Relaxed crystal structures

KZn2ScO4 (R-3m), relaxed in r2SCAN:
{"group": "R-3m", "cell": {"a": 3.221, "c": 33.998}, "sites": [["Sc", "3a", 0, 0, 0], ["K", "3b", 0, 0, 0.5], ["Zn", "6c", 0, 0, 0.2456], ["O", "6c", 0, 0, 0.303], ["O", "6c", 0, 0, 0.1092]]}

KZn4ScO6 (R-3m), relaxed in r2SCAN:
{"group": "R-3m", "cell": {"a": 3.224, "c": 49.689}, "sites": [["Sc", "3a", 0, 0, 0], ["K", "3b", 0, 0, 0.5], ["Zn", "6c", 0, 0, 0.2732], ["Zn", "6c", 0, 0, 0.1127], ["O", "6c", 0, 0, 0.3126], ["O", "6c", 0, 0, 0.0732], ["O", "6c", 0, 0, 0.206]]}

NaZn2ScO4 (R-3m), relaxed in r2SCAN:
{"group": "R-3m", "cell": {"a": 3.186, "c": 32.047}, "sites": [["Sc", "3a", 0, 0, 0], ["Na", "3b", 0, 0, 0.5], ["Zn", "6c", 0, 0, 0.2398], ["O", "6c", 0, 0, 0.3007], ["O", "6c", 0, 0, 0.1173]]}

BaZn4Sc2O8 (P2/m), relaxed in r2SCAN:
{"group": "P2/m", "cell": {"a": 5.475, "b": 3.261, "c": 11.557, "beta": 99.7}, "sites": [["Sc", "1a", 0, 0, 0], ["Sc", "1e", 0.5, 0.5, 0], ["Ba", "1g", 0.5, 0, 0.5], ["Zn", "2m", 0.2306, 0, 0.733], ["Zn", "2n", 0.7466, 0.5, 0.7421], ["O", "2m", 0.3025, 0, 0.9069], ["O", "2n", 0.8026, 0.5, 0.9112], ["O", "2m", 0.1263, 0, 0.3216], ["O", "2n", 0.6162, 0.5, 0.3298]]}

K2TlZn6Sc3O12 (C2/m), relaxed in r2SCAN:
{"group": "C2/m", "cell": {"a": 5.603, "b": 9.704, "c": 11.563, "beta": 99.29}, "sites": [["Sc", "2a", 0, 0, 0], ["Sc", "4g", 0, 0.3333, 0], ["Tl", "2d", 0, 0.5, 0.5], ["K", "4h", 0, 0.1667, 0.5], ["Zn", "4i", 0.2477, 0, 0.739], ["Zn", "8j", 0.2455, 0.3341, 0.739], ["O", "4i", 0.3036, 0, 0.9101], ["O", "8j", 0.3032, 0.3334, 0.9101], ["O", "4i", 0.1056, 0, 0.3232], ["O", "8j", 0.109, 0.3322, 0.3232]]}

NaAgZn4Sc2O8 (R-3m), relaxed in PBEsol:
{"group": "R-3m", "cell": {"a": 3.19, "c": 66.312}, "sites": [["Ag", "3a", 0, 0, 0], ["Na", "3b", 0, 0, 0.5], ["Sc", "6c", 0, 0, 0.0862], ["Zn", "6c", 0, 0, 0.3745], ["Zn", "6c", 0, 0, 0.2022], ["O", "6c", 0, 0, 0.0314], ["O", "6c", 0, 0, 0.404], ["O", "6c", 0, 0, 0.2315], ["O", "6c", 0, 0, 0.1426]]}

NaZn4AuSc2O8 (R-3m), relaxed in PBEsol:
{"group": "R-3m", "cell": {"a": 3.196, "c": 65.999}, "sites": [["Au", "3a", 0, 0, 0], ["Na", "3b", 0, 0, 0.5], ["Sc", "6c", 0, 0, 0.0859], ["Zn", "6c", 0, 0, 0.374], ["Zn", "6c", 0, 0, 0.2023], ["O", "6c", 0, 0, 0.0313], ["O", "6c", 0, 0, 0.4036], ["O", "6c", 0, 0, 0.2318], ["O", "6c", 0, 0, 0.1425]]}

NaAgZn4Sc2O8 (R-3m), relaxed in r2SCAN:
{"group": "R-3m", "cell": {"a": 3.198, "c": 66.448}, "sites": [["Ag", "3a", 0, 0, 0], ["Na", "3b", 0, 0, 0.5], ["Sc", "6c", 0, 0, 0.0865], ["Zn", "6c", 0, 0, 0.3747], ["Zn", "6c", 0, 0, 0.2018], ["O", "6c", 0, 0, 0.0317], ["O", "6c", 0, 0, 0.4042], ["O", "6c", 0, 0, 0.2312], ["O", "6c", 0, 0, 0.1428]]}

NaAgZn4Sc2O8 (P-3m1), relaxed in r2SCAN:
{"group": "P-3m1", "cell": {"a": 3.2, "c": 22.124}, "sites": [["Ag", "1a", 0, 0, 0], ["Na", "1b", 0, 0, 0.5], ["Sc", "2d", "1/3", "2/3", 0.3786], ["Zn", "2d", "1/3", "2/3", 0.1241], ["Zn", "2c", 0, 0, 0.2433], ["O", "2c", 0, 0, 0.0951], ["O", "2d", "1/3", "2/3", 0.2132], ["O", "2c", 0, 0, 0.3318], ["O", "2d", "1/3", "2/3", 0.5719]]}

NaAgZn4Sc2O8 (P63/mmc), relaxed in r2SCAN:
{"group": "P6_3/mmc", "cell": {"a": 3.2, "c": 44.248}, "sites": [["Na", "2a", 0, 0, 0], ["Ag", "2b", 0, 0, 0.25], ["Sc", "4f", "1/3", "2/3", 0.0607], ["Zn", "4e", 0, 0, 0.1283], ["Zn", "4f", "1/3", "2/3", 0.1879], ["O", "4f", "1/3", "2/3", 0.536], ["O", "4e", 0, 0, 0.0841], ["O", "4f", "1/3", "2/3", 0.1434], ["O", "4e", 0, 0, 0.2024]]}
